Relaxed point defects in TbBiCu2O2S2 (P4mm)

Each is one defect in a periodic cell, named by the atoms that it adds and removes. Nearby atoms may have rearranged, and its site needn't be the most stable one. Unless it was free, the lattice is the bulk crystal's, which may come from another functional.

One interstitial S atom (Bi8Cu16O16S17Tb8, charge -1, atomic moments summing to 0.9 μB), loosely relaxed in r2SCAN:
65
Lattice="-7.661 -7.661 0 7.661 -7.661 0 0 -7.661 8.5032" pbc="T T T"
O -0.009 -9.574 0.038
O 1.925 -7.648 0.049
O -1.961 -7.645 0.07
O -0.005 -5.68 0.109
Tb -0.025 -15.289 0.987
Tb -3.817 -11.498 1.16
Tb -0.012 -11.491 1.16
Tb 3.783 -11.459 1.156
Tb -3.875 -7.657 1.203
Tb 3.845 -7.673 1.188
Tb -0.02 -7.648 1.224
Tb -0.02 -3.772 1.215
S -2.007 -13.235 2.52
S 2.018 -13.195 2.532
S -5.519 -9.828 2.535
S 5.509 -9.769 2.485
S -1.874 -9.567 2.645
S 1.897 -9.561 2.629
S 1.935 -5.788 2.644
S -1.909 -5.752 2.671
S 0.001 -15.538 3.567
Cu 0.034 -13.189 3.886
Cu 0.29 -17.695 3.967
Cu -3.664 -13.464 4.092
Cu 3.797 -13.377 4.072
Cu -5.544 -11.673 4.135
Cu -1.9 -11.449 4.132
Cu 1.99 -11.404 4.144
Cu 5.773 -11.442 4.099
Cu -3.801 -9.56 4.073
Cu 0.047 -9.591 4.123
Cu 3.948 -9.499 4.125
Cu -1.889 -7.654 4.071
Cu 1.931 -7.682 4.078
Cu 0.051 -5.725 4.097
Cu -1.798 -15.172 4.74
Cu 1.769 -15.099 4.756
S 3.833 -15.32 5.45
S -0.023 -19.171 5.549
S -3.867 -15.31 5.506
S 0.013 -11.539 5.503
S 3.85 -11.477 5.529
S -0.001 -7.663 5.483
S -3.78 -11.49 5.553
S -0.043 -15.205 6.291
Bi -5.723 -13.366 7.22
Bi 5.694 -13.367 7.2
Bi -1.952 -9.594 7.219
Bi 1.935 -9.601 7.24
Bi -1.913 -17.22 7.286
Bi 1.874 -17.199 7.261
Bi -1.915 -13.367 7.333
Bi 1.876 -13.377 7.321
O -0.007 -21.028 8.388
O -1.909 -19.143 8.431
O 1.883 -19.127 8.415
O 3.805 -17.21 8.413
O -5.736 -15.317 8.432
O 5.708 -15.319 8.401
O -0.002 -9.581 8.417
O -3.828 -17.218 8.466
O -3.859 -13.405 8.495
O 3.843 -13.415 8.467
O -1.92 -11.451 8.476
O 1.9 -11.463 8.473

One interstitial Tb atom (Bi8Cu16O16S16Tb9, charge +3), loosely relaxed in r2SCAN:
65
Lattice="-7.661 -7.661 0 7.661 -7.661 0 0 -7.661 8.5032" pbc="T T T"
O 1.906 -7.659 0.031
O 0.006 -5.751 0.028
O 3.821 -5.75 0.018
O 1.906 -3.844 0.032
O -0.048 -13.411 0.118
O -1.92 -11.489 0.056
O 1.91 -11.451 0.129
O -3.826 -9.579 0.056
O -0.014 -9.587 0.059
O 3.836 -9.584 0.055
O -5.753 -7.712 0.132
O -1.928 -7.677 0.062
O 5.74 -7.673 0.056
O -3.787 -5.751 0.131
O -1.928 -3.826 0.062
O -0.013 -1.915 0.061
Tb -3.823 -11.483 1.237
Tb -0.024 -7.68 1.241
Tb 3.838 -7.679 1.236
Tb -0.025 -3.823 1.243
Tb -0.014 -15.325 1.294
Tb -0.014 -11.498 1.293
Tb 3.827 -11.491 1.301
Tb -3.834 -7.671 1.303
S 1.927 -5.752 2.261
S -1.914 -5.754 2.645
S -1.909 -13.412 2.676
S 1.932 -13.411 2.749
S -5.749 -9.589 2.674
S -1.922 -9.607 2.657
S 1.913 -9.571 2.677
S 5.742 -9.558 2.656
Cu -0.073 -17.123 4.102
Cu 5.672 -11.356 4.135
Cu -0.077 -9.698 4.105
Cu 3.944 -9.641 4.135
Cu -3.721 -9.52 4.133
Cu -1.992 -7.808 4.133
Cu -1.816 -15.433 4.193
Cu 1.931 -15.358 4.226
Cu 0.012 -13.409 4.185
Cu 3.929 -13.415 4.21
Cu 1.931 -11.458 4.226
Cu -1.821 -11.389 4.2
Cu -3.079 -13.412 4.587
Cu -5.743 -10.706 4.621
Cu 1.918 -8.469 4.638
Cu -0.858 -5.753 4.604
Bi -5.795 -13.417 4.657
S -0.069 -19.109 5.537
S -0.072 -7.72 5.54
S -3.792 -15.368 5.569
S 0.007 -15.317 5.603
S 3.826 -15.334 5.588
S -3.796 -11.46 5.569
S 0.007 -11.507 5.604
S 3.827 -11.495 5.586
Bi -1.923 -17.241 7.345
Bi 1.907 -13.412 7.266
Bi -1.923 -9.583 7.346
Bi 1.906 -17.204 7.402
Bi -1.88 -13.412 7.402
Bi 5.707 -13.411 7.392
Bi 1.906 -9.62 7.404
Tb -5.739 -13.413 7.688

One interstitial Tb atom (Bi8Cu16O16S16Tb9, charge +2, atomic moments summing to 0.8 μB), loosely relaxed in r2SCAN:
65
Lattice="-7.661 -7.661 0 7.661 -7.661 0 0 -7.661 8.5032" pbc="T T T"
O 3.844 -9.606 0.049
O 5.763 -7.684 0.049
O 1.917 -3.855 0.01
O -0.014 -13.426 0.092
O -1.912 -11.507 0.078
O 1.923 -11.485 0.104
O -3.837 -9.592 0.091
O 0.006 -9.59 0.086
O -5.741 -7.711 0.12
O -1.911 -7.662 0.088
O -3.785 -5.763 0.113
O -1.91 -3.845 0.063
O 0.003 -1.934 0.068
Tb -3.816 -11.51 1.234
Tb 0.001 -7.68 1.239
Tb 3.857 -7.697 1.222
Tb 0.005 -3.855 1.24
Tb 0.004 -15.331 1.281
Tb 0.008 -11.519 1.275
Tb 3.835 -11.511 1.286
Tb -3.823 -7.675 1.295
S 2.012 -5.824 2.147
S -1.929 -13.423 2.707
S -5.761 -9.615 2.697
S -1.912 -9.604 2.662
S 1.924 -9.553 2.706
S 5.741 -9.565 2.652
S -1.89 -5.744 2.653
S 1.943 -13.42 2.75
Cu -0.089 -17.102 4.112
Cu -0.046 -9.691 4.095
Cu 3.915 -9.605 4.129
Cu -3.722 -9.531 4.129
Cu -1.861 -15.395 4.185
Cu 1.916 -15.349 4.209
Cu 0.012 -13.41 4.178
Cu 4.012 -13.4 4.246
Cu 1.922 -11.49 4.195
Cu -1.852 -11.425 4.181
Cu 5.676 -11.287 4.195
Cu -1.956 -7.829 4.161
Bi -5.978 -13.301 4.511
Cu -3.23 -13.428 4.599
Cu -5.783 -10.685 4.69
Cu 1.929 -8.354 4.67
Cu -0.919 -5.696 4.663
S -0.008 -15.299 5.605
S 3.818 -15.338 5.57
S -0.011 -11.495 5.588
S 3.795 -11.484 5.589
S -3.815 -11.443 5.584
S -0.084 -7.709 5.577
S -0.186 -18.959 5.705
S -3.738 -15.428 5.667
Bi 1.922 -13.424 7.249
Bi -1.921 -17.238 7.336
Bi -1.903 -9.609 7.343
Bi 1.906 -17.226 7.399
Bi -1.878 -13.435 7.375
Bi 5.732 -13.413 7.388
Bi 1.927 -9.625 7.395
Tb -5.704 -13.445 7.597
O 1.921 -15.336 8.502
O 0.013 -13.422 8.501
O 3.84 -13.428 8.489

One interstitial Cu atom (Bi8Cu17O16S16Tb8, charge +1), loosely relaxed in r2SCAN:
65
Lattice="-7.661 -7.661 0 7.661 -7.661 0 0 -7.661 8.5032" pbc="T T T"
O -0.016 -13.401 0.013
O -1.956 -11.488 0.02
O -3.864 -9.578 0.006
O 3.796 -9.568 0.012
O -5.782 -7.661 0.006
O 1.877 -7.659 0.012
O 5.708 -7.657 0.032
O -3.862 -5.743 0.001
O 3.794 -5.742 0.013
O 1.875 -3.822 0.021
O -0.033 -1.91 0.004
Tb -0.036 -15.318 1.227
Tb -3.872 -11.492 1.226
Tb -0.041 -11.478 1.225
Tb 3.792 -11.486 1.209
Tb -3.864 -7.663 1.205
Tb -0.048 -7.66 1.213
Tb 3.787 -7.65 1.226
Tb -0.05 -3.828 1.218
S 1.813 -13.364 2.516
S -1.852 -5.754 2.505
S -5.784 -9.602 2.628
S -1.946 -9.585 2.636
S 5.702 -9.57 2.633
S 1.875 -9.542 2.63
S -1.957 -13.403 2.654
S 1.883 -5.739 2.67
Cu -0.043 -17.232 4.122
Cu -1.949 -15.265 4.144
Cu -3.84 -13.407 4.131
Cu 0.067 -13.395 4.142
Cu -5.774 -11.515 4.149
Cu -3.752 -9.721 4.118
Cu 0.03 -9.571 4.144
Cu 3.809 -9.477 4.098
Cu -1.915 -11.593 4.179
Cu 1.868 -11.214 4.229
Cu -1.837 -7.951 4.246
Cu 1.883 -7.593 4.151
Cu -0.124 -5.734 4.161
Cu 5.775 -11.135 4.314
Cu 1.907 -15.811 4.366
Cu 4.907 -13.372 4.492
Cu 2.561 -13.507 4.575
S -3.872 -15.326 5.541
S -0.065 -15.315 5.505
S 3.84 -15.289 5.453
S -0.061 -11.467 5.541
S 3.793 -11.529 5.457
S 0.006 -19.151 5.551
S -3.875 -11.505 5.555
S 0.011 -7.651 5.559
Bi 1.878 -17.259 7.301
Bi -1.956 -17.222 7.301
Bi -5.769 -13.408 7.279
Bi -1.973 -13.399 7.275
Bi -1.946 -9.58 7.305
Bi 1.872 -9.548 7.304
Bi 1.855 -13.396 7.359
Bi 5.741 -13.407 7.362
O 1.878 -19.145 8.501
O -0.03 -17.233 8.495
O -1.958 -15.324 8.488
O -0.048 -13.403 8.499
O -1.959 -11.481 8.492

One interstitial Bi atom (Bi9Cu16O16S16Tb8, charge +3), loosely relaxed in r2SCAN:
65
Lattice="-7.661 -7.661 0 7.661 -7.661 0 0 -7.661 8.5032" pbc="T T T"
O -1.929 -11.496 0.003
O 5.732 -7.655 0.005
O 1.91 -7.688 0.115
O -0.023 -5.746 0.117
O 3.858 -5.747 0.105
O 1.911 -3.805 0.116
Tb -0.006 -15.318 1.157
Tb -0.006 -11.495 1.154
Tb 3.83 -11.487 1.151
Tb -3.83 -7.666 1.155
Tb -3.811 -11.472 1.277
Tb -0.027 -7.685 1.275
Tb 3.849 -7.682 1.276
Tb -0.028 -3.808 1.274
S 1.952 -13.403 2.152
S -1.883 -13.403 2.6
S -5.75 -9.571 2.609
S -1.943 -9.551 2.577
S 1.904 -9.593 2.604
S 5.728 -9.593 2.572
S -1.888 -5.742 2.599
S 1.964 -5.761 2.729
Cu -0.065 -17.347 4.016
Cu -0.089 -9.476 4.012
Cu -1.981 -15.473 4.076
Cu -2.003 -11.359 4.059
Cu 5.848 -11.396 4.106
Cu -3.712 -9.637 4.108
Cu 3.966 -9.528 4.094
Cu -1.828 -7.768 4.127
Cu 0.051 -5.754 4.123
Cu -3.699 -13.414 4.18
Cu -5.736 -11.478 4.173
Cu 1.933 -7.749 4.2
Cu 4.548 -13.408 4.47
Cu 1.914 -16.09 4.554
Cu -0.869 -13.408 4.619
Bi 1.832 -13.382 4.618
Cu 1.912 -10.678 4.593
S -0.012 -19.152 5.532
S -0.094 -15.423 5.463
S -3.827 -15.335 5.534
S 3.869 -15.349 5.463
S -3.84 -11.479 5.535
S 3.883 -11.454 5.462
S -0.115 -11.379 5.465
S -0.014 -7.656 5.534
Bi -5.747 -13.407 7.176
Bi 1.91 -17.26 7.328
Bi -1.913 -17.244 7.288
Bi -1.933 -13.407 7.339
Bi 5.767 -13.408 7.317
Bi -1.916 -9.57 7.288
Bi 1.911 -9.555 7.338
Bi 1.918 -13.411 7.633
O 0.003 -21.068 8.423
O 1.91 -19.153 8.428
O -5.75 -15.321 8.433
O -3.827 -13.407 8.422
O -3.83 -17.25 8.498
O -0.002 -17.231 8.502
O 3.828 -17.224 8.498
O -1.909 -15.329 8.499
O -1.909 -11.483 8.497
O -0.003 -9.582 8.502

One interstitial Bi atom (Bi9Cu16O16S16Tb8, charge +2, atomic moments summing to 0.8 μB), loosely relaxed in r2SCAN:
65
Lattice="-7.661 -7.661 0 7.661 -7.661 0 0 -7.661 8.5032" pbc="T T T"
O -1.934 -11.504 0.001
O 0.002 -9.573 0.005
O 3.812 -9.57 0.026
O 5.731 -7.64 0.023
O -1.91 -3.841 0.016
O 0.01 -1.915 0.028
O 1.908 -7.671 0.098
O -0.006 -5.748 0.1
O 3.836 -5.746 0.089
O 1.909 -3.821 0.099
Tb 3.83 -11.499 1.147
Tb -3.832 -7.658 1.144
Tb -0.006 -15.312 1.154
Tb -0.006 -11.504 1.15
Tb -3.815 -11.474 1.264
Tb -0.026 -7.682 1.264
Tb 3.846 -7.681 1.268
Tb -0.027 -3.81 1.263
S 1.941 -13.411 2.04
S -1.887 -13.398 2.613
S -1.932 -9.566 2.574
S 1.905 -9.601 2.632
S 5.731 -9.586 2.589
S -5.739 -9.546 2.635
S -1.907 -5.753 2.625
S 1.953 -5.749 2.721
Cu -0.059 -17.329 4.021
Cu -0.084 -9.481 4.025
Cu -1.968 -15.452 4.101
Cu -1.976 -11.352 4.105
Cu 5.828 -11.404 4.109
Cu -3.714 -9.648 4.094
Cu 3.948 -9.522 4.099
Cu -1.838 -7.771 4.121
Cu 0.048 -5.75 4.122
Cu -3.696 -13.408 4.185
Cu -5.735 -11.474 4.168
Cu 1.941 -7.719 4.179
Bi 1.831 -13.399 4.457
Cu 4.482 -13.436 4.484
Cu 1.949 -16.053 4.607
Cu -0.795 -13.379 4.59
Cu 1.891 -10.739 4.611
S -0.015 -19.151 5.528
S -0.096 -15.433 5.503
S -3.827 -15.331 5.54
S -3.845 -11.492 5.544
S 3.886 -11.43 5.496
S -0.004 -7.647 5.534
S 3.971 -15.465 5.586
S -0.175 -11.29 5.588
Bi -5.752 -13.407 7.165
Bi 1.919 -17.256 7.328
Bi -1.915 -17.247 7.288
Bi -1.924 -13.401 7.318
Bi 5.754 -13.419 7.302
Bi -1.919 -9.57 7.277
Bi 1.899 -9.558 7.329
Bi 1.915 -13.407 7.544
O -0.012 -21.067 8.397
O 1.908 -19.155 8.415
O -5.752 -15.321 8.412
O -3.821 -13.409 8.394
O -3.836 -17.251 8.502
O -1.905 -15.324 8.5

O in place of one Tb atom (Bi8Cu16O17S16Tb7, charge -3, atomic moments summing to 1.8 μB), loosely relaxed in r2SCAN:
64
Lattice="-7.661 -7.661 0 7.661 -7.661 0 0 -7.661 8.5032" pbc="T T T"
O 1.918 -11.497 0.003
O 0.012 -9.594 0.038
O -1.928 -7.657 0.03
O 0.011 -5.72 0.039
O 1.92 -3.817 0.006
O 1.96 -7.659 0.073
Tb -0.007 -11.571 1.181
Tb -3.835 -11.48 1.19
Tb 3.823 -11.499 1.189
Tb -3.913 -7.658 1.184
Tb 0.001 -7.657 1.217
Tb 3.935 -7.659 1.19
Tb -0.007 -3.745 1.182
S 2.046 -13.294 2.633
S -2.047 -13.239 2.584
S -5.608 -9.684 2.633
S 5.608 -9.745 2.578
S -1.87 -9.543 2.642
S -1.87 -5.775 2.642
S 1.902 -9.555 2.652
S 1.903 -5.762 2.653
O -0.083 -15.329 3.198
Cu -1.963 -15.324 3.942
Cu -0.039 -17.152 3.978
Cu -0.045 -13.51 3.995
Cu 1.712 -15.328 4.082
Cu -3.817 -13.363 4.114
Cu 3.896 -13.373 4.088
Cu -5.674 -11.505 4.119
Cu -1.943 -11.452 4.133
Cu 1.987 -11.477 4.121
Cu 5.717 -11.53 4.132
Cu -3.76 -9.606 4.093
Cu 0.038 -9.616 4.138
Cu 3.845 -9.618 4.115
Cu 1.975 -7.659 4.13
Cu 0.039 -5.704 4.139
Cu -1.947 -7.659 4.154
S 0.012 -19.011 5.388
S -3.715 -15.32 5.43
S 3.684 -15.318 5.378
S 0.013 -11.63 5.388
S 0.001 -7.66 5.468
S -3.822 -11.48 5.561
S 3.841 -11.499 5.56
S 0.144 -15.308 5.939
Bi -1.906 -17.226 7.275
Bi 1.904 -17.209 7.292
Bi -5.795 -13.446 7.288
Bi -1.907 -13.41 7.277
Bi 1.905 -13.432 7.295
Bi 5.776 -13.442 7.274
Bi -1.885 -9.537 7.272
Bi 1.868 -9.534 7.287
O -0.012 -20.953 8.346
O 5.633 -15.321 8.334
O -0.011 -9.686 8.346
O -5.65 -15.321 8.367
O -1.922 -19.123 8.481
O -3.811 -17.231 8.485
O 3.839 -17.248 8.497
O -3.814 -13.408 8.486
O 3.843 -13.392 8.501
O -1.923 -11.514 8.482

O in place of one Tb atom (Bi8Cu16O17S16Tb7, charge -5), loosely relaxed in r2SCAN:
64
Lattice="-7.661 -7.661 0 7.661 -7.661 0 0 -7.661 8.5032" pbc="T T T"
O 0.001 -9.623 0.095
O -1.984 -7.659 0.11
O 1.96 -7.658 0.102
O 0.002 -5.691 0.098
Tb -3.841 -11.499 1.146
Tb 3.813 -11.48 1.144
Tb -0.008 -11.618 1.176
Tb -3.982 -7.66 1.188
Tb -0.012 -7.658 1.212
Tb 3.961 -7.66 1.178
Tb -0.009 -3.695 1.176
S -2.085 -13.237 2.512
S 2.077 -13.211 2.536
S -5.568 -9.772 2.532
S 5.563 -9.746 2.505
S -1.873 -9.555 2.66
S 1.901 -9.543 2.654
S -1.875 -5.762 2.659
S 1.907 -5.776 2.653
O -0.017 -15.334 3.411
Cu -0.008 -17.233 4.017
Cu -0.004 -13.413 4.002
Cu 1.844 -15.328 4.11
Cu -3.76 -13.402 4.103
Cu 3.864 -13.37 4.071
Cu -5.685 -11.502 4.11
Cu -1.915 -11.506 4.102
Cu 1.976 -11.477 4.112
Cu 5.745 -11.468 4.098
Cu -3.794 -9.607 4.078
Cu 0.042 -9.63 4.128
Cu 3.898 -9.577 4.105
Cu -1.966 -7.659 4.122
Cu 1.99 -7.66 4.122
Cu 0.042 -5.692 4.115
Cu -1.824 -15.321 4.248
S 0.01 -19.019 5.415
S 3.68 -15.318 5.403
S 0.009 -11.627 5.42
S -0.006 -7.657 5.44
S -3.722 -15.32 5.451
S -3.818 -11.49 5.524
S 3.843 -11.489 5.523
S -0.031 -15.315 6.234
Bi -1.886 -17.197 7.293
Bi 1.861 -17.181 7.273
Bi 1.863 -13.456 7.276
Bi -5.782 -13.434 7.269
Bi -1.886 -13.441 7.295
Bi 5.766 -13.435 7.258
Bi -1.892 -9.547 7.258
Bi 1.877 -9.548 7.267
O -0.007 -20.969 8.31
O -5.668 -15.322 8.327
O 5.641 -15.321 8.303
O -0.006 -9.672 8.31
O 3.824 -17.23 8.445
O 3.828 -13.409 8.449
O -1.916 -19.145 8.462
O 1.903 -19.141 8.452
O -3.833 -17.231 8.472
O -3.836 -13.409 8.475
O -1.92 -11.493 8.464
O 1.907 -11.496 8.456

O in place of one Tb atom (Bi8Cu16O17S16Tb7, charge -2, atomic moments summing to 0.9 μB), loosely relaxed in r2SCAN:
64
Lattice="-7.661 -7.661 0 7.661 -7.661 0 0 -7.661 8.5032" pbc="T T T"
O 1.922 -11.497 0.001
O 0.017 -9.591 0.043
O -1.921 -7.659 0.032
O 0.017 -5.725 0.044
O 3.847 -5.732 0.001
O 1.923 -3.819 0.008
O 1.962 -7.659 0.075
Tb -0.001 -11.576 1.179
Tb -3.832 -11.474 1.182
Tb 3.826 -11.504 1.181
Tb -3.919 -7.658 1.175
Tb 0.004 -7.659 1.222
Tb 3.943 -7.66 1.186
Tb -0.003 -3.742 1.182
S 2.054 -13.296 2.635
S -2.045 -13.237 2.602
S -5.605 -9.685 2.638
S 5.609 -9.742 2.599
S -1.871 -5.775 2.649
S 1.903 -9.555 2.663
S -1.874 -9.541 2.651
S 1.906 -5.761 2.664
O -0.087 -15.325 3.185
Cu -1.992 -15.321 3.937
Cu -0.064 -17.111 3.973
Cu 1.747 -15.321 4.046
Cu -0.064 -13.539 3.986
Cu -3.837 -13.36 4.119
Cu 3.896 -13.383 4.101
Cu -5.686 -11.504 4.116
Cu 1.973 -11.479 4.121
Cu 5.718 -11.543 4.129
Cu -1.942 -11.441 4.134
Cu -3.759 -9.6 4.101
Cu 0.029 -9.624 4.146
Cu 3.818 -9.621 4.122
Cu 1.956 -7.656 4.124
Cu -1.941 -7.653 4.153
Cu 0.033 -5.697 4.15
S 0.01 -18.989 5.373
S -3.736 -15.317 5.418
S 3.708 -15.322 5.377
S 0.008 -11.648 5.374
S -3.825 -11.479 5.534
S 3.841 -11.5 5.536
S -0.001 -7.661 5.474
S 0.166 -15.313 5.9
Bi -1.895 -17.229 7.288
Bi 1.906 -17.208 7.304
Bi -5.801 -13.452 7.29
Bi 5.785 -13.45 7.281
Bi -1.896 -13.413 7.29
Bi 1.906 -13.432 7.305
Bi -1.874 -9.531 7.282
Bi 1.861 -9.531 7.291
O 5.648 -15.322 8.345
O -0.01 -20.96 8.353
O -5.659 -15.322 8.368
O -0.009 -9.681 8.355
O -1.917 -19.121 8.483
O -3.808 -17.23 8.476
O 3.842 -17.247 8.499
O -3.811 -13.41 8.476
O -1.919 -11.518 8.483

O in place of one Tb atom (Bi8Cu16O17S16Tb7, charge -4, atomic moments summing to 0.9 μB), loosely relaxed in r2SCAN:
64
Lattice="-7.661 -7.661 0 7.661 -7.661 0 0 -7.661 8.5032" pbc="T T T"
O 0.017 -9.573 0.038
O -1.93 -7.642 0.045
O 1.968 -7.643 0.08
O 0.017 -5.689 0.073
Tb -0.009 -11.568 1.182
Tb -3.815 -11.472 1.166
Tb 3.809 -11.494 1.178
Tb -3.928 -7.662 1.186
Tb 0.006 -7.642 1.222
Tb 3.953 -7.65 1.194
Tb 0.005 -3.713 1.184
S 5.567 -9.76 2.531
S 2.016 -13.28 2.618
S -2.048 -13.197 2.556
S -5.531 -9.728 2.561
S -1.848 -9.535 2.637
S 1.9 -9.547 2.648
S -1.88 -5.774 2.649
S 1.914 -5.768 2.652
O -0.107 -15.426 3.307
Cu -0.047 -17.325 3.875
Cu -1.952 -15.41 4.065
Cu -0.09 -13.556 4.097
Cu -3.775 -13.393 4.109
Cu 3.861 -13.37 4.077
Cu -5.679 -11.499 4.101
Cu 1.983 -11.483 4.12
Cu 5.739 -11.539 4.114
Cu -3.748 -9.617 4.083
Cu 0.038 -9.616 4.135
Cu 3.855 -9.614 4.113
Cu -1.967 -7.662 4.134
Cu 1.975 -7.66 4.122
Cu 0.052 -5.717 4.12
Cu 1.668 -15.309 4.175
Cu -1.932 -11.474 4.152
S 0.022 -19.026 5.409
S -3.734 -15.318 5.447
S 3.67 -15.325 5.376
S 0.018 -11.594 5.415
S -3.829 -11.48 5.55
S 3.855 -11.489 5.544
S -0.01 -7.655 5.462
S 0.094 -15.172 6.049
Bi -1.89 -17.209 7.256
Bi 1.901 -17.188 7.275
Bi -5.79 -13.44 7.283
Bi -1.889 -13.41 7.281
Bi 1.899 -13.42 7.291
Bi 5.781 -13.442 7.264
Bi -1.889 -9.545 7.263
Bi 1.872 -9.535 7.27
O -0.008 -20.959 8.349
O 5.643 -15.326 8.328
O -0.008 -9.67 8.334
O -1.9 -19.107 8.448
O -3.79 -17.217 8.449
O -5.656 -15.324 8.359
O 1.908 -19.139 8.481
O 3.822 -17.238 8.475
O -3.834 -13.406 8.493
O 3.864 -13.393 8.489
O -1.925 -11.497 8.487
O 1.927 -11.464 8.49

O in place of one Cu atom (Bi8Cu15O17S16Tb8, charge -1), loosely relaxed in r2SCAN:
64
Lattice="-7.661 -7.661 0 7.661 -7.661 0 0 -7.661 8.5032" pbc="T T T"
O -3.874 -9.563 0.002
O -5.793 -7.654 0.011
O -1.974 -7.668 0.025
O -3.873 -5.765 0.006
O -0.054 -5.766 0.036
O -0.015 -1.92 0.036
O -1.96 -3.877 0.073
Tb -0.048 -15.322 1.215
Tb -3.891 -11.509 1.16
Tb -0.04 -11.522 1.161
Tb 3.752 -11.51 1.21
Tb -3.899 -7.662 1.233
Tb -0.013 -7.69 1.165
Tb 3.783 -7.671 1.162
Tb -0.007 -3.849 1.215
S -1.946 -13.437 2.619
S -1.891 -9.665 2.573
S -5.813 -9.625 2.624
S 5.713 -9.573 2.63
S 1.886 -9.54 2.628
S 1.897 -5.771 2.64
S 1.866 -13.371 2.664
S -1.989 -5.87 2.773
Cu -3.885 -9.719 3.844
Cu 3.793 -13.044 3.964
Cu -1.862 -15.314 4.126
Cu -3.795 -13.402 4.12
Cu -1.894 -11.569 4.096
Cu -5.782 -11.541 4.144
Cu 1.846 -11.449 4.143
Cu 0.033 -9.606 4.117
Cu 3.852 -9.465 4.082
Cu -1.894 -7.886 4.091
Cu -0.004 -5.783 4.097
Cu 0.108 -17.176 4.157
Cu 0.093 -13.503 4.152
Cu 5.749 -11.356 4.155
Cu 1.9 -7.655 4.165
S -0.048 -19.182 5.497
S 3.911 -15.85 5.517
S -3.849 -15.266 5.521
S -3.845 -11.455 5.471
S -0.06 -11.504 5.517
S 3.765 -11.293 5.533
S -0.026 -7.692 5.527
S -0.035 -15.344 5.566
O 3.63 -14.205 5.674
Bi 1.886 -17.256 7.203
Bi 1.872 -13.418 7.185
Bi 5.664 -13.403 7.218
Bi -1.955 -17.22 7.262
Bi -5.791 -13.432 7.278
Bi -1.935 -13.429 7.312
Bi -1.947 -9.615 7.294
Bi 1.87 -9.583 7.273
O 1.896 -15.336 8.419
O -0.046 -21.092 8.47
O -1.971 -19.172 8.456
O 1.872 -19.176 8.472
O -0.036 -17.252 8.476
O 3.788 -17.273 8.501
O 5.695 -15.331 8.465
O 3.781 -13.415 8.463
O 1.87 -11.495 8.47

O in place of one Cu atom (Bi8Cu15O17S16Tb8, charge -3), loosely relaxed in r2SCAN:
64
Lattice="-7.661 -7.661 0 7.661 -7.661 0 0 -7.661 8.5032" pbc="T T T"
O 0.015 -13.387 0.009
O 5.758 -7.658 0.019
O 0.016 -1.931 0.007
O 0.029 -9.589 0.072
O -1.909 -7.659 0.069
O 1.967 -7.66 0.112
O 0.03 -5.733 0.063
Tb 0.022 -15.319 1.248
Tb -3.84 -11.464 1.168
Tb -0.001 -11.505 1.237
Tb 3.828 -11.513 1.171
Tb -3.832 -7.655 1.244
Tb 0.001 -3.815 1.234
Tb 0.01 -7.659 1.256
Tb 3.879 -7.658 1.259
S -2.112 -13.155 2.502
S 5.57 -9.816 2.513
S 2.111 -13.318 2.606
S -5.566 -9.656 2.611
S 1.918 -9.575 2.686
S -1.857 -9.545 2.687
S -1.856 -5.778 2.679
S 1.909 -5.741 2.681
O -0.287 -15.291 3.332
Cu -3.752 -13.4 4.128
Cu 5.784 -11.481 4.144
Cu 3.915 -9.589 4.128
Cu 1.963 -7.655 4.127
Cu 3.872 -13.455 4.177
Cu -1.855 -11.546 4.164
Cu 2.002 -11.54 4.157
Cu -5.667 -11.435 4.168
Cu 0.056 -9.621 4.165
Cu -3.77 -9.535 4.162
Cu -1.894 -7.648 4.16
Cu 0.062 -5.691 4.179
Cu 0.303 -17.021 4.259
Cu -1.985 -15.323 4.251
Cu 0.259 -13.571 4.251
S 0.027 -19.023 5.463
S -3.788 -15.322 5.505
S 0.042 -11.612 5.469
S 0.044 -7.661 5.519
S 3.878 -15.326 5.587
S -3.79 -11.491 5.562
S 3.873 -11.492 5.566
S 0.111 -15.336 6.077
Bi -1.842 -17.196 7.262
Bi 1.897 -17.157 7.258
Bi 1.899 -13.485 7.253
Bi -5.736 -13.382 7.312
Bi -1.847 -13.445 7.262
Bi 5.727 -13.411 7.284
Bi -1.936 -9.562 7.286
Bi 1.926 -9.591 7.312
O 1.906 -19.153 8.493
O -1.887 -19.12 8.464
O -3.801 -17.203 8.469
O 3.858 -17.221 8.483
O -5.703 -15.317 8.497
O -3.797 -13.433 8.462
O 3.852 -13.419 8.477
O -1.883 -11.521 8.462
O 1.903 -11.489 8.486
